Relaxed structures from a DFT study of an O vacancy near the interface of amorphous HfO2 on amorphous InGaZnO4

They can include metastable forms and reference structures, such as a clean host or a free molecule. Learned potentials proposed many of the starting structures, and made any amorphous part.

A reaction's end (Ga20HHf40In20O159Zn20, charge +1), relaxed in r2SCAN:
260
Lattice="11 0 0 0 11 0 0 0 26.3517" pbc="T T T"
O 7.885 1.056 0.057
O 6.055 8.403 0.101
In 1.732 9.322 0.222
O 4.373 5.712 0.436
O 5.199 0.086 0.462
Ga 0.864 4.338 0.721
O 3.441 8.272 0.668
In 9.554 2.149 0.898
O 10.377 5.595 0.874
Zn 5.241 2.024 0.991
O 0.219 7.96 1.116
O 7.633 9.773 1.528
Zn 6.986 7.5 1.583
O 7.188 5.425 1.677
In 4.857 9.56 1.815
O 0.757 10.29 1.844
In 1.895 1.039 1.901
In 9.703 9.556 1.851
O 0.745 2.832 1.98
O 1.842 5.356 1.995
Zn 7.274 0.594 2.058
O 3.665 2.153 2.191
Ga 9.001 5.502 2.223
In 3.641 6.597 2.207
O 8.79 7.446 2.298
O 6.622 2.414 2.368
Ga 0.657 6.769 2.471
O 9.271 0.838 2.628
O 9.226 3.654 2.649
O 5.367 7.736 2.781
O 3.222 10.441 2.826
Zn 2.954 3.775 2.889
Zn 6.19 4.21 2.861
O 1.999 7.813 3.132
O 5.859 10.852 3.389
O 4.521 4.867 3.462
O 10.465 5.922 3.635
Ga 1.642 9.605 3.562
Zn 4.253 0.943 3.7
Zn 8.136 2.443 3.842
In 0.107 3.839 3.794
O 10.339 9.272 3.914
O 1.25 0.6 4.08
O 7.673 5.958 4.539
In 9.125 7.587 4.507
In 10.208 0.366 4.554
O 2.003 3.97 4.585
In 5.801 7.146 4.742
Ga 6.85 10.356 4.826
O 3.689 6.777 4.955
O 7.294 8.627 4.981
O 6.795 3.228 5.069
O 8.183 0.661 5.201
O 10.22 2.597 5.191
O 3.761 1.726 5.39
O 2.085 9.397 5.433
In 3.666 4.757 5.553
Ga 7.276 4.781 5.901
In 2.052 0.594 6.062
Zn 5.452 2.134 6.074
Ga 3.018 7.97 6.128
O 5.992 0.07 6.318
O 5.645 5.563 6.327
O 10.988 10.704 6.433
O 9.939 7.476 6.458
O 4.766 8.452 6.715
Zn 0.418 8.756 6.691
Ga 10.669 3.002 6.931
Ga 7.761 0.943 7.052
O 0.114 4.717 7.363
O 8.358 4.841 7.402
O 1.837 7.368 7.391
Ga 9.795 6.033 7.54
Ga 4.896 10.125 7.461
O 1.02 1.857 7.621
O 3.292 4.381 7.58
O 6.506 2.201 7.725
Zn 5.571 6.943 7.713
O 3.168 10.73 7.696
O 9.236 2.119 7.792
O 8.479 10.528 7.98
Zn 1.77 5.54 8.067
In 10.422 0.325 8.345
O 7.206 7.26 8.668
O 0.653 9.492 8.769
In 7.829 3.408 8.939
Zn 2.12 2.191 9.134
O 5.748 10.407 9.051
O 4.496 6.39 9.218
In 7.581 9.186 9.236
Ga 2.409 9.964 9.227
Ga 4.21 4.485 9.251
O 10.315 6.542 9.293
Zn 5.571 1.367 9.422
O 4.003 2.607 9.587
Ga 10.993 8.195 9.931
O 3.663 8.841 9.95
O 6.106 4.462 9.979
O 2.407 5.306 10.098
O 2.274 0.4 10.323
O 10.063 0.547 10.404
O 7.185 1.98 10.384
In 6.327 6.567 10.52
Ga 3.158 7.071 10.506
O 9.386 8.927 10.465
O 9.011 3.928 10.62
H 9.877 10.596 10.599
Ga 9.652 5.653 10.792
O 1.363 2.659 10.905
O 1.429 7.859 11.031
O 6.472 8.702 11.047
Ga 4.888 9.75 11.078
O 5.203 0.573 11.407
Zn 0.724 0.709 11.554
In 3.487 1.781 11.591
Ga 1.688 4.313 11.622
O 8.195 6.424 11.6
In 7.632 0.394 11.685
Zn 6.673 3.4 11.677
O 4.532 6.711 11.842
O 0.013 5.161 11.91
O 3.512 3.864 12.138
In 8.642 8.471 12.41
In 9.657 3.174 12.493
O 0.28 9.979 12.51
O 4.193 9.381 12.777
Ga 4.431 5.219 12.878
Ga 1.049 8.341 12.91
O 7.706 2.09 13.047
O 10.757 1.609 13.142
O 6.184 4.571 13.146
O 2.618 1.038 13.322
O 10.393 7.474 13.271
O 2.003 6.729 13.438
Zn 5.532 8.291 13.518
O 1.234 3.939 13.604
Zn 7.756 5.885 13.698
O 7.288 7.77 13.786
Zn 10.312 10.772 13.905
O 9.352 4.612 13.977
Hf 0.241 5.728 14.086
Zn 3.242 10.328 14.14
Hf 1.391 2.151 14.469
O 4.233 5.591 14.695
O 1.804 8.896 14.713
Hf 7.21 1.251 14.855
O 8.846 0.062 15.13
O 5.472 2.397 15.179
Hf 2.953 7.205 15.258
O 4.708 8.26 15.333
O 0.575 0.345 15.464
Hf 5.635 4.381 15.454
O 7.333 5.319 15.642
O 1.645 5.708 15.826
O 5.965 10.914 15.77
O 8.271 2.499 15.896
O 2.773 2.627 15.895
O 10.97 2.825 15.884
O 10.206 6.087 15.861
O 3.234 10.774 16.044
Hf 9.175 4.385 16.207
Hf 9.908 1.196 16.52
Hf 4.387 1.3 16.604
Hf 1.272 9.801 16.71
Hf 5.812 9.092 16.812
O 7.48 8.079 16.944
O 2.364 7.925 17.129
O 10.765 8.312 17.131
O 5.375 4.423 17.379
Hf 0.585 6.481 17.437
Hf 1.724 3.419 17.514
O 10.858 4.402 17.631
O 10.435 10.671 17.743
O 5.059 7.49 17.942
O 5.815 1.556 18.035
O 8.287 4.716 17.959
Hf 6.722 6.189 18.196
Hf 9.011 8.796 18.151
O 9.321 2.017 18.283
O 3.437 2.351 18.294
O 2.194 10.35 18.354
O 5.034 10.02 18.51
O 7.91 10.455 18.5
O 2.09 5.207 18.557
O 0.988 2.072 18.706
Hf 3.499 8.568 19.031
Hf 5.205 3.286 19.172
O 8.106 7.257 19.241
Hf 9.813 3.803 19.297
O 10.561 6.196 19.308
Hf 9.667 0.451 19.632
Hf 6.289 0.317 19.747
Hf 2.525 0.897 19.722
O 5.816 5.37 19.738
O 1.629 7.834 19.689
O 9.974 9.114 19.937
O 6.82 2.55 20.174
O 4.536 1.316 20.382
Hf 1.358 5.827 20.378
O 8.599 4.792 20.515
O 0.511 0.241 20.621
O 2.966 9.981 20.621
O 0.382 4.098 20.726
O 4.23 7.654 20.664
O 9.67 2.239 20.752
O 4.149 3.871 20.799
O 8.094 0.199 20.894
Hf 9.241 6.671 20.934
Hf 0.765 9.187 21.061
O 2.251 2.061 21.409
O 5.975 9.958 21.432
Hf 4.658 5.765 21.604
O 0.133 7.07 21.748
Hf 7.534 3.569 21.761
Hf 0.353 2.283 21.881
O 7.922 7.847 21.869
O 2.53 5.969 21.983
Hf 4.117 2.371 22.331
O 6.5 5.228 22.292
Hf 4.168 9.254 22.258
Hf 7.887 9.804 22.378
O 2.069 8.72 22.602
O 10.08 9.585 22.551
O 4.017 0.252 22.84
O 6.157 2.448 22.884
O 8.938 5.624 22.85
O 5.081 7.408 23.086
O 4.138 4.319 23.215
O 8.724 2.896 23.259
O 0.592 0.842 23.443
O 0.407 3.428 23.528
Hf 1.518 6.993 23.458
Hf 7.24 6.742 23.567
O 8.511 0.131 23.998
O 7.244 8.786 24.102
O 3.263 2.145 24.304
Hf 9.685 4.43 24.358
Hf 10.391 10.434 24.37
O 3.957 9.283 24.507
O 6.119 0.32 24.56
Hf 7.315 1.999 24.578
O 0.08 6.038 24.588
O 2.936 6.361 24.704
Hf 4.124 0.259 24.868
O 5.882 5.856 24.884
O 0.605 8.639 24.878
Hf 1.199 2.072 24.999
Hf 3.99 4.354 25.183
O 8.481 6.363 25.253
Hf 4.569 7.429 25.316
O 8.226 3.617 25.606
O 5.562 3.075 25.734
Hf 7.261 10.03 25.785
O 10.8 0.802 25.918
O 10.734 3.337 25.923
Hf 10.148 7.283 25.867
O 9.296 9.259 25.896
O 2.248 3.698 26.012
O 2.383 0.395 26.108
Zn 6.835 4.83 26.232

A reaction's end (Ga20HHf40In20O159Zn20, charge +1), relaxed in r2SCAN:
260
Lattice="11 0 0 0 11 0 0 0 26.3517" pbc="T T T"
O 7.86 1.049 0.057
O 6.048 8.407 0.099
In 1.718 9.328 0.224
O 4.37 5.715 0.439
O 5.176 0.096 0.465
Ga 0.876 4.349 0.717
O 3.435 8.284 0.67
In 9.524 2.176 0.884
O 10.386 5.613 0.893
Zn 5.245 2.029 0.991
O 0.211 7.983 1.119
O 7.629 9.786 1.534
Zn 6.996 7.536 1.589
O 7.195 5.459 1.669
In 4.846 9.586 1.828
In 1.903 1.063 1.913
In 9.707 9.592 1.859
O 0.764 10.313 1.855
O 0.768 2.861 1.987
O 1.848 5.381 1.992
Zn 7.276 0.61 2.075
O 3.679 2.18 2.202
Ga 9.002 5.532 2.247
In 3.636 6.627 2.196
O 8.8 7.479 2.31
O 6.623 2.444 2.37
Ga 0.658 6.792 2.472
O 9.264 0.872 2.635
O 9.231 3.681 2.642
Zn 6.171 4.243 2.82
O 5.365 7.764 2.773
O 3.224 10.473 2.849
Zn 2.971 3.804 2.897
O 1.996 7.842 3.143
O 5.869 10.88 3.415
O 4.53 4.926 3.475
O 10.472 5.952 3.647
Ga 1.637 9.637 3.579
Zn 4.263 0.976 3.721
Zn 8.146 2.486 3.847
In 0.124 3.872 3.784
O 10.35 9.327 3.929
O 1.253 0.655 4.091
O 7.684 5.992 4.505
In 9.136 7.635 4.509
In 10.221 0.418 4.585
O 2.021 4.011 4.59
In 5.808 7.172 4.722
Ga 6.861 10.393 4.857
O 3.698 6.854 4.997
O 7.294 8.656 4.998
O 6.824 3.239 5.111
O 8.208 0.679 5.233
O 10.213 2.666 5.185
O 3.786 1.768 5.414
O 2.093 9.473 5.448
In 3.66 4.831 5.564
Ga 7.3 4.825 5.879
In 2.055 0.668 6.079
Zn 5.475 2.167 6.117
Ga 3.039 8.065 6.163
O 5.669 5.61 6.322
O 6.038 0.119 6.363
O 9.954 7.578 6.452
O 0.004 10.811 6.499
Zn 0.418 8.869 6.732
O 4.783 8.538 6.75
Ga 10.646 3.115 6.922
Ga 7.811 1.008 7.085
O 0.143 4.827 7.339
O 8.393 4.919 7.36
O 1.853 7.518 7.447
Ga 9.811 6.128 7.526
Ga 4.932 10.199 7.515
O 1.026 1.992 7.606
O 3.283 4.536 7.602
Zn 5.644 7.024 7.676
O 3.209 10.829 7.724
O 6.51 2.227 7.792
O 9.233 2.201 7.758
Zn 1.763 5.691 8.102
O 8.55 10.665 8.115
In 10.484 0.487 8.461
O 7.284 7.312 8.641
O 0.669 9.64 8.835
In 7.809 3.509 8.939
Zn 2.142 2.454 9.049
O 5.819 10.454 9.092
Ga 4.285 4.607 9.224
O 4.593 6.548 9.228
O 10.403 6.698 9.249
In 7.638 9.227 9.226
Ga 2.444 10.106 9.255
Zn 5.614 1.469 9.49
O 3.994 2.748 9.557
O 6.131 4.519 9.899
Ga 0.005 8.345 9.972
O 3.695 9.017 10.044
O 2.527 5.506 10.124
O 9.379 3.974 10.205
O 2.108 0.572 10.277
O 7.365 1.999 10.443
O 10.226 1.028 10.494
In 6.407 6.598 10.483
Ga 3.271 7.23 10.508
O 9.372 9.005 10.521
Ga 9.75 5.691 10.668
O 1.453 3.022 10.844
O 1.465 7.934 11.043
O 6.611 8.829 11.093
Ga 5.039 9.927 11.091
O 5.033 0.778 11.275
In 8.476 0.577 11.524
In 3.334 1.9 11.547
O 8.254 6.326 11.494
Zn 0.779 0.291 11.666
In 10.516 3.003 11.679
Ga 1.895 4.665 11.723
O 0.06 5.191 11.85
O 4.673 6.76 11.888
Zn 6.647 2.959 11.961
O 3.576 3.927 12.192
In 8.673 8.259 12.403
O 0.163 9.764 12.595
H 8.519 10.189 12.711
O 4.403 9.508 12.796
Ga 4.615 5.214 12.869
Ga 1.046 8.151 12.916
O 7.338 1.467 13.064
O 10.579 1.476 13.093
O 2.411 0.911 13.176
O 6.258 4.373 13.172
O 2.026 6.466 13.311
O 10.392 7.323 13.32
O 1.152 3.771 13.523
Zn 5.55 8.186 13.481
Zn 7.83 5.673 13.697
O 7.281 7.533 13.721
O 9.371 4.478 13.977
Zn 10.203 10.611 13.978
Hf 0.128 5.544 14.094
Zn 3.23 10.26 14.072
Hf 1.263 2.016 14.448
O 1.85 8.711 14.598
O 4.279 5.468 14.687
Hf 7.105 1.033 14.947
O 5.385 2.247 15.237
Hf 2.94 7.036 15.21
O 8.754 10.867 15.246
O 4.687 8.101 15.289
O 0.485 0.2 15.435
Hf 5.625 4.226 15.486
O 7.302 5.193 15.674
O 1.603 5.572 15.787
O 5.823 10.74 15.816
O 8.213 2.373 15.88
O 2.668 2.457 15.863
O 10.908 2.696 15.89
O 10.163 5.978 15.894
O 3.12 10.658 15.965
Hf 9.137 4.243 16.173
Hf 9.834 1.078 16.539
Hf 4.296 1.151 16.625
Hf 1.264 9.691 16.695
Hf 5.761 8.914 16.802
O 7.461 7.967 16.937
O 2.34 7.815 17.07
O 10.744 8.22 17.113
O 5.329 4.325 17.395
Hf 0.549 6.373 17.411
Hf 1.673 3.307 17.495
O 10.825 4.291 17.622
O 10.425 10.575 17.768
O 5.02 7.357 17.945
O 5.769 1.448 18.023
O 8.265 4.598 17.97
Hf 8.994 8.71 18.141
Hf 6.73 6.062 18.191
O 9.283 1.925 18.294
O 3.391 2.255 18.276
O 2.187 10.274 18.32
O 2.058 5.107 18.533
O 5.002 9.909 18.49
O 7.898 10.37 18.499
O 0.949 1.979 18.716
Hf 3.487 8.468 19.028
Hf 5.165 3.186 19.17
O 8.088 7.165 19.228
Hf 9.784 3.728 19.295
O 10.551 6.112 19.294
Hf 9.653 0.374 19.637
Hf 6.265 0.229 19.725
Hf 2.491 0.812 19.727
O 5.824 5.262 19.747
O 1.62 7.757 19.669
O 9.95 8.987 19.945
O 6.794 2.467 20.154
O 4.506 1.249 20.367
Hf 1.347 5.745 20.358
O 8.607 4.736 20.544
O 0.496 0.149 20.618
O 2.947 9.902 20.604
O 0.369 4.027 20.721
O 4.223 7.578 20.661
O 9.655 2.162 20.756
O 4.118 3.809 20.795
O 8.069 0.134 20.88
Hf 9.232 6.639 20.927
Hf 0.752 9.101 21.051
O 2.227 1.993 21.399
O 5.948 9.903 21.423
Hf 4.648 5.7 21.604
Hf 7.485 3.513 21.733
O 0.132 7.015 21.734
Hf 0.334 2.234 21.88
O 7.894 7.814 21.853
O 2.513 5.907 21.974
Hf 4.089 2.317 22.328
O 6.496 5.186 22.3
Hf 4.155 9.206 22.257
Hf 7.874 9.764 22.381
O 2.057 8.665 22.598
O 10.054 9.545 22.555
O 3.998 0.206 22.834
O 6.124 2.396 22.872
O 8.947 5.645 22.864
O 5.07 7.377 23.085
O 4.132 4.28 23.215
O 8.675 2.9 23.253
Hf 1.516 6.938 23.45
O 0.584 0.812 23.45
O 0.378 3.396 23.52
Hf 7.234 6.72 23.559
O 8.494 0.11 23.997
O 7.237 8.757 24.105
O 3.241 2.106 24.291
Hf 9.678 4.413 24.346
Hf 10.375 10.412 24.367
O 3.938 9.257 24.505
O 6.101 0.295 24.56
Hf 7.281 1.989 24.582
O 0.076 6.016 24.601
O 2.941 6.335 24.699
Hf 4.106 0.233 24.865
O 5.875 5.836 24.883
O 0.593 8.625 24.881
Hf 1.185 2.057 25.005
Hf 4.001 4.347 25.184
O 8.47 6.341 25.269
Hf 4.567 7.419 25.321
O 8.239 3.589 25.624
O 5.566 3.055 25.715
Hf 7.259 10.022 25.785
O 10.772 0.802 25.914
O 10.742 3.349 25.927
Hf 10.144 7.274 25.873
O 9.284 9.249 25.901
O 2.257 3.687 26.006
O 2.369 0.393 26.113
Zn 6.892 4.866 26.218

A reaction's end (Ga20HHf40In20O159Zn20, charge +1), relaxed in r2SCAN:
260
Lattice="11 0 0 0 11 0 0 0 26.3517" pbc="T T T"
O 7.91 1.038 0.049
O 6.076 8.4 0.073
In 1.73 9.328 0.219
O 4.364 5.718 0.442
O 5.19 0.104 0.495
Ga 0.871 4.345 0.725
O 3.449 8.286 0.68
In 9.57 2.148 0.908
O 10.384 5.602 0.865
Zn 5.256 2.037 1.016
O 0.227 7.972 1.11
O 7.636 9.777 1.522
Zn 7.004 7.522 1.577
O 7.201 5.445 1.659
In 4.861 9.585 1.841
In 1.914 1.059 1.923
In 9.717 9.585 1.86
O 0.779 10.303 1.853
O 0.747 2.841 1.978
O 1.844 5.369 2.007
Zn 7.29 0.604 2.071
O 3.681 2.186 2.215
Ga 9.01 5.521 2.227
In 3.639 6.623 2.207
O 8.808 7.47 2.298
O 6.639 2.438 2.392
Ga 0.666 6.794 2.477
O 9.288 0.831 2.618
O 9.235 3.671 2.642
O 5.378 7.757 2.765
Zn 2.998 3.806 2.931
Zn 6.191 4.245 2.851
O 3.238 10.472 2.856
O 2.006 7.838 3.146
O 5.88 10.875 3.416
O 4.544 4.94 3.491
O 10.471 5.946 3.633
Ga 1.654 9.634 3.584
Zn 4.28 0.975 3.729
In 0.135 3.874 3.784
Zn 8.152 2.488 3.873
O 10.358 9.311 3.928
O 1.261 0.651 4.083
O 7.672 5.989 4.494
In 9.136 7.624 4.51
In 10.226 0.409 4.575
O 2.027 4.019 4.603
In 5.808 7.174 4.724
Ga 6.866 10.394 4.864
O 3.706 6.872 5.01
O 7.295 8.656 4.994
O 6.817 3.245 5.125
O 8.204 0.697 5.207
O 10.218 2.654 5.167
O 3.791 1.779 5.409
O 2.107 9.478 5.453
In 3.646 4.855 5.606
Ga 7.29 4.837 5.88
In 2.062 0.677 6.074
Zn 5.465 2.181 6.141
Ga 3.053 8.077 6.189
O 5.662 5.619 6.335
O 6.045 0.13 6.369
O 9.954 7.565 6.453
O 0.01 10.808 6.476
Zn 0.422 8.857 6.716
O 4.791 8.554 6.786
Ga 10.658 3.106 6.906
Ga 7.806 1.02 7.07
O 0.147 4.821 7.297
O 8.381 4.932 7.354
O 1.85 7.5 7.436
Ga 9.818 6.117 7.538
Ga 4.944 10.223 7.539
O 1.044 1.997 7.59
O 3.274 4.54 7.645
O 9.226 2.207 7.729
Zn 5.656 7.03 7.697
O 3.225 10.865 7.717
O 6.505 2.233 7.817
O 8.54 10.648 8.049
Zn 1.735 5.689 8.141
In 10.475 0.468 8.425
O 7.3 7.316 8.64
O 0.696 9.634 8.791
In 7.815 3.519 8.915
Zn 2.16 2.461 9.045
O 5.82 10.51 9.127
O 10.485 6.641 9.248
In 7.664 9.239 9.228
Ga 2.443 10.137 9.239
Ga 4.246 4.628 9.302
O 4.63 6.53 9.263
Zn 5.642 1.532 9.562
O 4.01 2.766 9.601
Ga 0.055 8.316 9.915
O 6.149 4.508 10.04
O 3.698 9.008 9.968
O 9.366 4.071 10.129
O 2.537 5.531 10.155
O 2.116 0.59 10.276
O 10.243 1.048 10.403
O 9.412 8.931 10.425
O 7.399 2.093 10.54
In 6.432 6.626 10.518
Ga 3.296 7.242 10.54
Ga 9.733 5.751 10.723
O 1.493 3.105 10.843
O 1.493 7.958 11.035
Ga 5.039 9.912 10.993
O 6.577 8.792 11.051
O 4.96 0.778 11.309
In 10.512 2.959 11.469
O 8.263 6.43 11.537
Zn 0.714 0.275 11.624
In 8.429 0.478 11.56
In 3.252 1.961 11.595
Zn 6.723 3.349 11.812
Ga 1.891 4.77 11.819
O 0.004 5.122 11.891
O 4.673 6.776 11.938
H 5.87 1.058 12.345
O 3.564 3.956 12.251
In 8.715 8.431 12.373
O 0.065 9.738 12.54
O 4.393 9.543 12.706
Ga 1.008 8.132 12.879
O 6.609 1.398 13.02
O 10.406 1.528 12.983
Ga 4.598 5.241 12.965
O 2.178 0.976 13.13
O 6.3 4.501 13.249
O 2.029 6.348 13.206
O 10.382 7.313 13.314
Zn 5.558 8.259 13.435
O 1.039 3.752 13.691
O 7.342 7.78 13.768
Zn 3.086 10.311 13.806
Zn 9.935 10.684 13.791
Zn 7.791 5.923 13.924
O 9.235 4.608 14.04
Hf 0.059 5.545 14.118
Hf 0.943 1.973 14.504
O 1.92 8.645 14.454
O 4.302 5.414 14.781
Hf 6.723 1.083 14.97
O 8.461 0.053 15.074
Hf 3.001 7.037 15.163
O 4.753 8.09 15.254
O 0.247 10.986 15.29
O 4.931 2.191 15.354
Hf 5.737 4.096 15.518
O 7.463 2.799 15.612
O 10.262 2.426 15.689
O 1.588 5.683 15.733
O 2.976 10.729 15.65
O 7.221 5.409 15.878
O 10.113 5.927 15.977
O 5.65 10.726 15.985
O 2.199 2.284 16.108
Hf 9.058 4.132 16.12
Hf 9.714 0.661 16.594
Hf 1.436 9.791 16.631
Hf 4.043 1.023 16.773
Hf 5.848 8.828 16.787
O 2.426 7.916 17.032
O 7.526 7.878 16.962
O 10.818 8.277 17.031
Hf 0.579 6.395 17.345
O 5.363 4.282 17.423
O 10.885 4.155 17.541
Hf 1.751 3.349 17.751
O 0.097 10.825 17.824
O 5.038 7.303 17.891
O 8.569 10.338 17.919
O 8.298 4.45 17.989
O 5.701 1.362 18.099
Hf 6.77 5.967 18.07
Hf 9.139 8.445 18.14
O 2.759 10.579 18.103
O 9.289 1.819 18.216
O 3.42 2.323 18.414
O 2.084 5.241 18.539
O 5.339 9.73 18.646
Hf 3.623 8.452 19.037
O 0.947 2.146 19.053
Hf 5.237 3.201 19.197
Hf 9.812 3.561 19.215
O 10.549 6.253 19.188
O 8.07 7.059 19.263
Hf 9.832 0.277 19.568
O 5.857 5.222 19.724
O 1.7 7.832 19.655
Hf 6.176 0.25 19.803
Hf 2.53 0.826 19.822
O 10.069 9.079 19.848
O 6.831 2.436 20.21
Hf 1.319 5.831 20.345
O 4.525 1.23 20.484
O 8.676 4.62 20.502
O 0.642 0.114 20.64
O 3.014 9.899 20.577
O 8.085 10.886 20.567
O 9.705 2.032 20.728
O 0.312 4.13 20.727
O 4.299 7.57 20.668
O 4.172 3.797 20.822
Hf 9.22 6.513 20.916
Hf 0.806 9.096 21.069
O 2.276 2.048 21.491
Hf 4.673 5.685 21.575
O 5.972 9.952 21.56
O 0.121 7.035 21.698
Hf 7.513 3.544 21.756
O 7.971 7.791 21.845
Hf 0.365 2.3 21.857
O 2.521 5.918 21.939
O 6.509 5.215 22.286
Hf 4.179 9.215 22.313
Hf 7.924 9.744 22.325
Hf 4.121 2.343 22.39
O 10.106 9.576 22.506
O 2.099 8.649 22.605
O 8.925 5.573 22.838
O 3.973 0.212 22.886
O 6.163 2.412 22.91
O 5.094 7.4 23.113
O 8.738 2.874 23.228
O 4.149 4.304 23.229
O 0.589 0.851 23.43
Hf 1.537 6.92 23.447
O 0.413 3.43 23.519
Hf 7.243 6.732 23.571
O 8.518 0.126 23.931
O 7.302 8.769 24.073
Hf 9.694 4.407 24.347
Hf 10.399 10.431 24.338
O 3.293 2.139 24.353
O 3.955 9.262 24.535
O 6.124 0.3 24.59
Hf 7.346 1.964 24.57
O 0.077 6.025 24.573
O 2.944 6.335 24.696
Hf 4.129 0.24 24.908
O 5.894 5.839 24.894
O 0.61 8.631 24.862
Hf 1.2 2.064 24.997
Hf 4.004 4.337 25.2
O 8.495 6.359 25.236
Hf 4.576 7.409 25.336
O 8.238 3.595 25.584
O 5.578 3.082 25.762
Hf 7.284 10.008 25.776
O 10.801 0.788 25.894
O 10.742 3.329 25.922
Hf 10.159 7.285 25.857
O 9.309 9.264 25.883
O 2.246 3.704 26.009
O 2.382 0.398 26.123
Zn 6.858 4.807 26.23
